Relaxed structures from a DFT study of these cases:
- MoO2Cl2 adsorbed on a full inhibitor layer of hexanethiol (bound by HexSH → C6H13S* + ½ H2; 5.6 per nm²) on bare TiN(100)
- the reaction [C6H13S]* + MoO2Cl2 → Cl* + [C6H13S]MoO2Cl at a full inhibitor layer of hexanethiol (bound by HexSH → C6H13S* + ½ H2; 5.6 per nm²) on bare TiN(100)
- the reaction MoO2Cl2 → MoO2Cl* + Cl* at a full inhibitor layer of hexanethiol (bound by HexSH → C6H13S* + ½ H2; 5.6 per nm²) on bare TiN(100)
- MoO2Cl2 adsorbed on a full inhibitor layer of hexanethiol (bound by HexSH → C6H13S* + ½ H2; 5.6 per nm²), less one molecule per cell, on bare TiN(100)
- the reaction [C6H13S]* + MoO2Cl2 → Cl* + [C6H13S]MoO2Cl at a full inhibitor layer of hexanethiol (bound by HexSH → C6H13S* + ½ H2; 5.6 per nm²), less one molecule per cell, on bare TiN(100)

They can include metastable forms and reference structures, such as a clean host or a free molecule. Learned potentials proposed many of the starting structures, and made any amorphous part.

A slab (C60Cl2H130MoN80O2S10Ti80), relaxed in r2SCAN+rVV10 with the first 80 atoms held:
365
Lattice="13.3585 0 0 0 13.3585 0 0 0 32.5" pbc="T T F"
N 0 0 6
N 6.679 0 6
Ti 4.676 0.668 6
Ti 11.355 0.668 6
N 2.672 1.336 6
N 9.351 1.336 6
Ti 0.668 2.004 6
Ti 7.347 2.004 6
N 5.343 2.672 6
N 12.023 2.672 6
Ti 3.34 3.34 6
Ti 10.019 3.34 6
N 1.336 4.008 6
N 8.015 4.008 6
Ti 6.011 4.676 6
Ti 12.691 4.676 6
N 4.008 5.343 6
N 10.687 5.343 6
Ti 2.004 6.011 6
Ti 8.683 6.011 6
N 0 6.679 6
N 6.679 6.679 6
Ti 4.676 7.347 6
Ti 11.355 7.347 6
N 2.672 8.015 6
N 9.351 8.015 6
Ti 0.668 8.683 6
Ti 7.347 8.683 6
N 5.343 9.351 6
N 12.023 9.351 6
Ti 3.34 10.019 6
Ti 10.019 10.019 6
N 1.336 10.687 6
N 8.015 10.687 6
Ti 6.011 11.355 6
Ti 12.691 11.355 6
N 4.008 12.023 6
N 10.687 12.023 6
Ti 2.004 12.691 6
Ti 8.683 12.691 6
Ti 0 0 8.112
Ti 6.679 0 8.112
N 4.676 0.668 8.112
N 11.355 0.668 8.112
Ti 2.672 1.336 8.112
Ti 9.351 1.336 8.112
N 0.668 2.004 8.112
N 7.347 2.004 8.112
Ti 5.343 2.672 8.112
Ti 12.023 2.672 8.112
N 3.34 3.34 8.112
N 10.019 3.34 8.112
Ti 1.336 4.008 8.112
Ti 8.015 4.008 8.112
N 6.011 4.676 8.112
N 12.691 4.676 8.112
Ti 4.008 5.343 8.112
Ti 10.687 5.343 8.112
N 2.004 6.011 8.112
N 8.683 6.011 8.112
Ti 0 6.679 8.112
Ti 6.679 6.679 8.112
N 4.676 7.347 8.112
N 11.355 7.347 8.112
Ti 2.672 8.015 8.112
Ti 9.351 8.015 8.112
N 0.668 8.683 8.112
N 7.347 8.683 8.112
Ti 5.343 9.351 8.112
Ti 12.023 9.351 8.112
N 3.34 10.019 8.112
N 10.019 10.019 8.112
Ti 1.336 10.687 8.112
Ti 8.015 10.687 8.112
N 6.011 11.355 8.112
N 12.691 11.355 8.112
Ti 4.008 12.023 8.112
Ti 10.687 12.023 8.112
N 2.004 12.691 8.112
N 8.683 12.691 8.112
N 0.005 0.008 10.243
Ti 4.695 0.662 10.219
Ti 11.369 0.666 10.232
N 2.675 1.335 10.25
Ti 0.646 2.017 10.226
Ti 7.357 1.982 10.228
N 5.354 2.662 10.244
Ti 3.354 3.335 10.22
Ti 6.015 4.666 10.211
Ti 1.99 6.03 10.235
Ti 8.671 6.021 10.246
Ti 4.673 7.335 10.207
Ti 11.338 7.336 10.246
N 2.665 8.022 10.248
Ti 0.653 8.667 10.207
Ti 7.355 8.675 10.217
N 5.34 9.347 10.243
Ti 3.335 10.024 10.215
Ti 10.003 10.004 10.22
N 1.332 10.682 10.246
N 8.008 10.691 10.245
Ti 6.004 11.358 10.212
Ti 12.684 11.372 10.207
N 4.003 12.025 10.241
Ti 2 12.694 10.209
Ti 8.716 12.698 10.235
N 9.364 1.33 10.26
N 12.026 2.678 10.28
Ti 10.042 3.323 10.253
N 1.344 4.013 10.253
N 8.024 3.997 10.262
Ti 12.691 4.691 10.284
N 4.004 5.342 10.262
N 10.675 5.338 10.278
N 6.676 6.676 10.261
N 13.348 6.68 10.267
N 9.344 8.008 10.26
N 12.01 9.353 10.272
N 10.691 12.017 10.276
N 6.692 13.345 10.261
N 6.016 4.666 12.248
N 4.649 7.357 12.24
Ti 5.324 9.354 12.239
N 9.957 10.005 12.243
Ti 1.335 10.68 12.249
N 5.959 11.33 12.24
N 12.74 11.377 12.2
N 4.705 0.681 12.309
Ti 2.699 1.319 12.256
N 0.702 2.017 12.28
N 7.357 1.961 12.271
N 3.385 3.306 12.269
N 10.008 3.329 12.345
Ti 7.978 3.971 12.275
N 12.702 4.691 12.342
Ti 4.039 5.342 12.29
N 2.032 6.042 12.312
N 8.633 5.998 12.338
N 11.334 7.378 12.341
N 0.626 8.705 12.293
N 7.309 8.694 12.29
N 3.342 10.053 12.301
N 2.004 12.683 12.253
N 8.727 12.691 12.316
Ti 6.685 13.327 12.294
N 11.395 0.64 12.366
Ti 12.031 2.601 12.433
Ti 1.383 4 12.404
Ti 9.305 8.032 12.434
Ti 11.981 9.368 12.409
Ti 8.017 10.701 12.406
Ti 10.73 11.99 12.372
Ti 0.05 0.003 12.502
Ti 9.342 1.307 12.542
Ti 5.353 2.655 12.462
Ti 10.653 5.323 12.458
Ti 6.654 6.673 12.498
Ti 0.012 6.784 12.463
Ti 2.679 8.015 12.477
Ti 3.997 12.022 12.469
O 12.323 2.984 14.295
O 13.327 6.472 14.278
S 11.808 10.741 14.496
Mo 12.879 4.682 14.638
S 7.683 11.39 14.642
S 5.796 3.289 14.705
S 5.671 6.749 14.677
Cl 9.116 8.143 14.713
S 2.746 8.717 14.722
H 5.534 10.364 14.717
S 4.048 12.756 14.725
S 9.303 1.676 14.85
S 1.951 4.297 14.759
S 0.645 13.269 14.761
S 10.647 5.522 14.89
H 6.836 9.174 14.979
C 6.485 10.172 15.241
H 2.925 2.24 15.526
H 12.297 1.367 15.6
H 6.424 1.175 15.697
H 9.733 12.882 15.849
C 12.697 0.409 15.931
H 1.327 7.179 15.919
H 9.956 10.015 15.883
H 2.318 11.591 15.928
H 11.898 13.028 15.856
C 5.826 2.03 16.019
C 2.238 2.964 15.972
H 8.803 4.438 15.951
H 6.957 5.255 16.041
H 3.033 6.713 15.993
C 9.162 0.402 16.15
H 1.281 2.472 16.125
C 2.339 7.554 16.069
C 10.992 10.293 16.053
H 3.863 10.77 16.064
C 3.385 11.747 16.095
H 8.119 0.089 16.21
H 4.808 1.666 16.165
C 6.638 6.292 16.15
H 7.524 6.928 16.172
H 10.335 3.667 16.331
C 9.833 4.629 16.252
H 11.738 8.279 16.285
H 10.998 11.224 16.629
C 6.253 10.279 16.736
C 11.754 9.231 16.829
H 12.805 9.534 16.914
Cl 12.979 4.523 17.001
H 5.412 9.616 16.975
H 5.933 11.297 16.975
H 7.427 2.877 17.174
H 3.857 3.695 17.192
H 0.923 0.842 17.318
C 6.363 2.651 17.299
C 2.772 3.579 17.268
C 13.245 0.502 17.354
H 10.673 1.256 17.422
H 2.356 4.583 17.378
H 4.967 5.754 17.392
C 5.808 6.457 17.416
H 5.368 7.46 17.446
C 2.485 8.263 17.406
H 7.784 8.904 17.388
C 3.655 12.46 17.412
H 4.667 12.879 17.393
C 9.628 0.941 17.489
H 5.869 3.614 17.469
C 9.944 5.421 17.549
H 3.473 8.733 17.454
H 1.758 9.082 17.47
H 8.266 10.59 17.451
H 2.978 13.317 17.501
H 10.888 5.968 17.564
H 9.148 6.167 17.606
C 7.425 9.911 17.633
H 9.06 1.841 17.74
H 0.421 11.796 17.697
H 12.699 1.291 17.886
H 10.188 8.549 18.144
C 11.141 9.085 18.219
H 12.152 12.212 18.207
C 13.183 12.584 18.178
H 6.625 0.793 18.367
H 2.786 1.756 18.442
H 10.023 12.368 18.377
C 6.131 1.762 18.513
H 1.299 2.684 18.53
C 2.389 2.776 18.506
H 3.056 6.514 18.519
H 4.115 10.643 18.46
H 5.059 1.544 18.592
H 10.648 3.691 18.596
H 7.153 5.255 18.592
H 1.337 6.865 18.594
C 2.33 7.332 18.604
H 10.89 10.087 18.595
C 3.528 11.551 18.63
C 9.467 13.283 18.615
C 9.9 4.478 18.745
C 6.65 6.227 18.667
H 7.448 6.977 18.703
H 8.415 12.977 18.695
H 8.927 3.974 18.783
H 2.492 11.219 18.751
H 12.24 7.377 18.965
C 7.006 9.979 19.096
C 12.039 8.418 19.249
H 13.013 8.924 19.248
H 6.141 9.318 19.25
H 6.645 10.993 19.318
C 0.305 12.823 19.604
H 1.344 13.172 19.586
H 5.042 12.582 19.746
H 10.981 0.818 19.848
C 6.603 2.389 19.817
H 7.68 2.584 19.763
C 2.851 3.413 19.807
H 3.947 3.458 19.834
H 2.5 4.452 19.844
C 9.941 0.482 19.95
H 6.128 3.371 19.936
H 5.064 5.525 19.939
C 2.558 8.067 19.918
H 3.526 8.582 19.872
H 8.457 8.6 19.868
H 8.955 10.272 19.942
C 4.024 12.21 19.91
H 13.085 0.291 20.039
H 11.151 5.639 20.043
C 5.865 6.276 19.969
H 1.809 8.862 20.026
C 10.162 5.167 20.073
H 5.362 7.247 20.063
C 8.095 9.611 20.088
H 0.845 10.813 20.139
H 3.42 13.099 20.133
H 9.364 1.383 20.19
H 9.437 5.977 20.215
H 12.53 11.208 20.446
C 0.189 11.608 20.512
H 10.52 7.899 20.686
C 11.451 8.473 20.655
H 6.778 0.553 20.913
H 11.169 9.509 20.882
H 4.681 10.428 20.903
H 10.452 11.977 20.892
C 6.3 1.533 21.038
H 2.659 1.62 20.98
H 1.248 2.654 21.016
C 2.344 2.669 21.037
H 5.223 1.338 21.077
H 10.852 3.433 21.14
H 7.246 5.068 21.084
H 3.289 6.399 21.053
C 4.021 11.277 21.113
C 9.841 12.861 21.109
H 9.123 3.69 21.225
C 6.741 6.034 21.193
H 1.566 6.658 21.205
H 7.536 6.787 21.217
C 2.528 7.178 21.153
H 3.021 10.852 21.243
H 8.809 12.501 21.192
C 10.087 4.21 21.256
H 12.692 6.929 21.53
C 7.627 9.685 21.533
C 12.408 7.967 21.72
H 13.325 8.561 21.725
H 6.774 9.022 21.705
H 7.307 10.698 21.791
C 0.526 11.92 21.963
H 1.521 12.364 22.047
H 8.418 9.397 22.23
C 6.753 2.162 22.347
C 2.832 3.276 22.344
H 5.488 12.331 22.315
C 10.278 0.123 22.429
H 11.293 0.521 22.353
H 7.835 2.314 22.359
H 3.923 3.253 22.398
H 2.518 4.319 22.433
C 2.769 7.958 22.438
H 3.73 8.478 22.401
C 4.464 11.958 22.4
H 13.172 12.632 22.384
H 6.288 3.14 22.495
H 5.149 5.345 22.497
C 5.97 6.067 22.504
C 10.244 4.902 22.602
H 2 8.719 22.591
H 0.507 11.024 22.587
H 3.826 12.814 22.636
H 9.624 0.953 22.706
H 11.221 5.382 22.687
H 9.484 5.678 22.73
H 5.532 7.052 22.679
H 11.969 8.015 22.719
H 6.496 1.536 23.204
H 2.447 2.735 23.211
H 4.429 11.272 23.249
H 10.263 12.756 23.245
H 2.774 7.307 23.314
H 10.145 4.197 23.431
H 6.614 5.834 23.354

A slab (C54ClH117N80S9Ti80), relaxed in r2SCAN+rVV10 with the first 80 atoms held:
341
Lattice="13.3585 0 0 0 13.3585 0 0 0 32.5" pbc="T T F"
N 0 0 6
N 6.679 0 6
Ti 4.676 0.668 6
Ti 11.355 0.668 6
N 2.672 1.336 6
N 9.351 1.336 6
Ti 0.668 2.004 6
Ti 7.347 2.004 6
N 5.343 2.672 6
N 12.023 2.672 6
Ti 3.34 3.34 6
Ti 10.019 3.34 6
N 1.336 4.008 6
N 8.015 4.008 6
Ti 6.011 4.676 6
Ti 12.691 4.676 6
N 4.008 5.343 6
N 10.687 5.343 6
Ti 2.004 6.011 6
Ti 8.683 6.011 6
N 0 6.679 6
N 6.679 6.679 6
Ti 4.676 7.347 6
Ti 11.355 7.347 6
N 2.672 8.015 6
N 9.351 8.015 6
Ti 0.668 8.683 6
Ti 7.347 8.683 6
N 5.343 9.351 6
N 12.023 9.351 6
Ti 3.34 10.019 6
Ti 10.019 10.019 6
N 1.336 10.687 6
N 8.015 10.687 6
Ti 6.011 11.355 6
Ti 12.691 11.355 6
N 4.008 12.023 6
N 10.687 12.023 6
Ti 2.004 12.691 6
Ti 8.683 12.691 6
Ti 0 0 8.112
Ti 6.679 0 8.112
N 4.676 0.668 8.112
N 11.355 0.668 8.112
Ti 2.672 1.336 8.112
Ti 9.351 1.336 8.112
N 0.668 2.004 8.112
N 7.347 2.004 8.112
Ti 5.343 2.672 8.112
Ti 12.023 2.672 8.112
N 3.34 3.34 8.112
N 10.019 3.34 8.112
Ti 1.336 4.008 8.112
Ti 8.015 4.008 8.112
N 6.011 4.676 8.112
N 12.691 4.676 8.112
Ti 4.008 5.343 8.112
Ti 10.687 5.343 8.112
N 2.004 6.011 8.112
N 8.683 6.011 8.112
Ti 0 6.679 8.112
Ti 6.679 6.679 8.112
N 4.676 7.347 8.112
N 11.355 7.347 8.112
Ti 2.672 8.015 8.112
Ti 9.351 8.015 8.112
N 0.668 8.683 8.112
N 7.347 8.683 8.112
Ti 5.343 9.351 8.112
Ti 12.023 9.351 8.112
N 3.34 10.019 8.112
N 10.019 10.019 8.112
Ti 1.336 10.687 8.112
Ti 8.015 10.687 8.112
N 6.011 11.355 8.112
N 12.691 11.355 8.112
Ti 4.008 12.023 8.112
Ti 10.687 12.023 8.112
N 2.004 12.691 8.112
N 8.683 12.691 8.112
Ti 4.653 0.659 10.214
Ti 11.347 0.665 10.242
Ti 7.362 1.976 10.207
N 5.346 2.678 10.231
Ti 3.297 3.327 10.207
Ti 10.031 3.354 10.239
Ti 6.046 4.702 10.223
Ti 12.713 4.654 10.245
N 4.014 5.343 10.235
Ti 1.991 6.011 10.222
Ti 8.668 6.001 10.234
Ti 11.365 7.34 10.23
Ti 4.671 7.356 10.21
Ti 0.654 8.675 10.234
Ti 7.36 8.655 10.238
N 5.343 9.351 10.245
Ti 3.322 10.042 10.219
Ti 10.003 10.006 10.231
Ti 6.003 11.358 10.216
Ti 12.709 11.363 10.231
Ti 1.992 12.721 10.244
Ti 8.698 12.686 10.225
N 13.354 0.016 10.279
N 2.677 1.336 10.277
N 9.354 1.341 10.262
Ti 0.701 2.02 10.254
N 12.033 2.662 10.281
N 1.337 4.016 10.28
N 8.021 3.993 10.267
N 10.693 5.343 10.274
N 0 6.669 10.265
N 6.674 6.684 10.256
N 2.664 8.025 10.266
N 9.354 7.998 10.276
N 12.015 9.358 10.267
N 1.335 10.691 10.274
N 8.006 10.681 10.261
N 3.994 12.031 10.252
N 10.692 12.009 10.27
N 6.678 13.344 10.262
N 7.281 1.952 12.231
Ti 5.361 2.672 12.198
N 3.401 3.372 12.236
Ti 4.029 5.363 12.215
Ti 5.346 9.345 12.247
N 11.271 0.627 12.276
N 4.711 0.706 12.263
N 0.732 2.036 12.252
N 10.086 3.366 12.294
N 12.664 4.628 12.325
N 2.064 6.029 12.27
N 8.621 5.961 12.282
N 4.631 7.355 12.291
N 11.409 7.379 12.254
N 0.604 8.662 12.299
N 9.942 9.974 12.281
N 3.383 10.053 12.255
N 5.938 11.329 12.251
N 12.751 11.391 12.265
N 1.947 12.705 12.327
N 8.727 12.713 12.282
Ti 6.697 13.293 12.344
Ti 0.003 0.023 12.392
Ti 9.331 1.357 12.365
Ti 12.046 2.654 12.39
Ti 8.021 3.988 12.366
N 6.011 4.66 12.394
Ti 10.692 5.354 12.389
Ti 0.013 6.66 12.373
Ti 9.349 7.976 12.367
Ti 2.655 8.063 12.376
N 7.362 8.694 12.354
Ti 12.013 9.372 12.374
Ti 1.352 10.654 12.384
Ti 8.009 10.681 12.375
Ti 10.69 12.001 12.367
Ti 3.98 12.06 12.359
Ti 6.657 6.671 12.46
Ti 2.719 1.357 12.675
Ti 1.38 4.041 12.678
S 12.817 1.363 14.534
S 8.758 2.697 14.493
S 10.388 6.668 14.517
S 11.587 10.738 14.505
S 7.547 11.887 14.531
S 0.848 5.646 14.569
S 2.259 9.444 14.551
S 3.726 13.288 14.568
H 6.54 1.755 14.727
Cl 2.298 2.844 14.655
S 6.365 7.163 14.782
H 5.422 10.785 14.837
H 10.581 0.561 15.04
H 3.98 7.003 15.032
H 4.721 5.383 15.083
H 9.426 9.838 15.1
H 0.052 8.695 15.188
H 1.511 12.598 15.226
H 12.128 4.641 15.286
H 8.419 5.541 15.339
C 7.374 1.968 15.412
C 4.825 6.423 15.425
C 6.32 10.912 15.457
C 11.507 0.712 15.608
H 6.747 9.916 15.61
C 10.362 10.015 15.64
C 0.998 8.837 15.721
H 7.711 0.995 15.777
C 13.086 4.854 15.771
C 9.37 5.847 15.779
C 2.461 12.726 15.756
H 10.749 9.038 15.94
H 11.839 13.087 15.949
H 0.192 3.897 16.025
H 9.905 4.938 16.071
H 1.328 7.853 16.056
H 2.777 11.737 16.097
H 6.387 3.721 16.193
H 10.929 2.618 16.408
H 2.024 1.317 16.549
H 0.435 10.741 16.547
H 9.678 11.851 16.508
C 6.908 2.832 16.57
H 5.372 12.461 16.599
H 12.355 6.627 16.733
H 8.535 7.611 16.651
C 11.277 1.651 16.783
C 10.132 10.914 16.843
C 5.939 11.544 16.786
C 2.31 0.333 16.923
H 5.169 1.616 16.941
C 4.845 6.49 16.947
C 0.822 9.781 16.902
C 12.904 5.721 17.009
C 9.135 6.753 16.972
H 7.779 3.196 17.126
H 4.299 10.169 17.067
H 5.226 7.475 17.238
H 9.327 0.87 17.272
H 12.232 1.833 17.29
H 3.064 5.313 17.323
H 5.565 5.761 17.329
H 2.8 7.048 17.284
H 10.092 7.149 17.331
H 11.1 11.171 17.291
H 6.845 11.843 17.325
H 3.281 0.456 17.416
H 0.53 6.045 17.364
H 1.803 9.981 17.351
H 0.305 13.106 17.44
C 6.011 2.032 17.506
H 12.263 9.019 17.537
H 8.286 9.981 17.459
C 3.5 6.275 17.624
H 7.524 5.544 17.706
C 5.128 10.587 17.654
C 10.273 1.091 17.783
H 11.226 4.609 17.797
H 6.581 1.169 17.875
H 5.759 9.732 17.934
C 9.25 10.263 17.902
C 1.274 13.235 17.941
C 13.253 9.209 17.97
C 12.186 5.001 18.148
C 8.423 6.027 18.103
H 10.639 0.129 18.161
H 9.71 9.326 18.234
H 4.715 3.529 18.344
H 0.272 8.231 18.288
H 1.542 12.251 18.341
H 12.774 4.124 18.451
H 9.06 5.216 18.477
H 9.555 2.954 18.587
H 3.881 12.046 18.618
H 0.902 1.863 18.683
C 5.493 2.836 18.69
H 8.519 12.089 18.775
H 7.371 7.733 18.869
H 12.692 11.078 18.89
C 4.586 11.258 18.909
C 10.007 2.024 18.956
C 1.121 0.866 19.089
H 6.302 3.458 19.094
C 3.637 6.349 19.14
H 11.363 6.773 19.05
C 9.013 11.167 19.104
C 13.108 10.109 19.191
C 8.036 6.947 19.251
H 3.121 9.738 19.328
H 4.235 1.234 19.373
H 10.959 2.316 19.416
C 11.955 5.902 19.356
H 4.179 7.267 19.402
H 5.405 11.767 19.434
H 8.178 1.06 19.537
H 4.263 5.52 19.492
H 1.694 7.161 19.521
H 9.982 11.481 19.516
H 12.44 0.385 19.564
H 2.079 0.962 19.617
H 1.765 5.412 19.631
H 8.931 7.465 19.62
H 0.744 10.326 19.603
H 12.916 6.301 19.699
C 4.936 1.957 19.803
H 7.252 10.135 19.774
C 2.311 6.33 19.883
H 11.254 9.258 19.873
C 3.895 10.299 19.869
C 9.105 1.403 20.013
H 6.501 5.663 20.018
C 0.04 0.478 20.089
H 5.755 1.363 20.229
H 10.306 4.796 20.184
H 4.62 9.553 20.217
C 8.188 10.513 20.203
C 12.24 9.502 20.286
H 9.589 0.502 20.407
C 7.356 6.227 20.406
H 3.39 3.304 20.501
C 11.26 5.212 20.523
H 0.261 12.842 20.492
H 12.677 8.548 20.601
H 8.722 9.631 20.576
H 2.539 11.752 20.734
H 13.064 2.48 20.841
H 8.234 3.229 20.789
H 11.86 4.354 20.847
H 8.047 5.486 20.825
C 4.246 2.753 20.901
H 7.324 12.329 21.019
H 6.197 7.918 21.11
C 3.278 11.015 21.062
C 13.269 1.478 21.228
C 8.767 2.348 21.156
H 11.621 11.366 21.213
H 4.931 3.482 21.344
C 2.478 6.441 21.392
H 10.421 7.007 21.407
C 7.879 11.451 21.362
C 6.889 7.169 21.506
C 12.077 10.412 21.495
H 4.042 11.549 21.633
H 3.881 2.108 21.702
H 9.673 2.697 21.66
C 11.021 6.142 21.704
H 3.014 7.358 21.653
H 2.777 10.321 21.74
H 0.835 1.536 21.807
H 3.054 5.6 21.786
H 8.798 11.808 21.834
H 12.46 1.214 21.912
H 8.133 1.864 21.903
H 1.514 6.458 21.905
H 7.732 7.705 21.95
H 13.046 10.636 21.951
H 11.964 6.521 22.105
H 7.281 10.955 22.129
H 6.375 6.632 22.306
H 11.446 9.955 22.26
H 10.494 5.634 22.516

A molecule (C6ClH13MoO2S), relaxed in r2SCAN+rVV10:
24
C6ClH13MoO2S
C -2.938 1.668 1.964
C -1.856 1.389 0.93
C -1.025 0.159 1.278
C 0.151 -0.099 0.34
C -0.268 -0.39 -1.096
C 0.893 -0.732 -2.015
S 1.643 -2.367 -1.596
H -3.532 2.544 1.701
H -2.5 1.845 2.949
H -3.619 0.819 2.055
H -1.193 2.257 0.844
H -2.322 1.261 -0.052
H -0.641 0.27 2.297
H -1.676 -0.724 1.295
H 0.73 -0.947 0.718
H 0.829 0.762 0.35
H -0.762 0.486 -1.531
H -1.001 -1.204 -1.116
H 0.574 -0.837 -3.053
H 1.662 0.043 -1.98
Mo 3.769 -1.7 -1.061
O 4.475 -2.978 -0.225
O 3.66 -0.343 -0.061
Cl 4.944 -1.18 -2.931
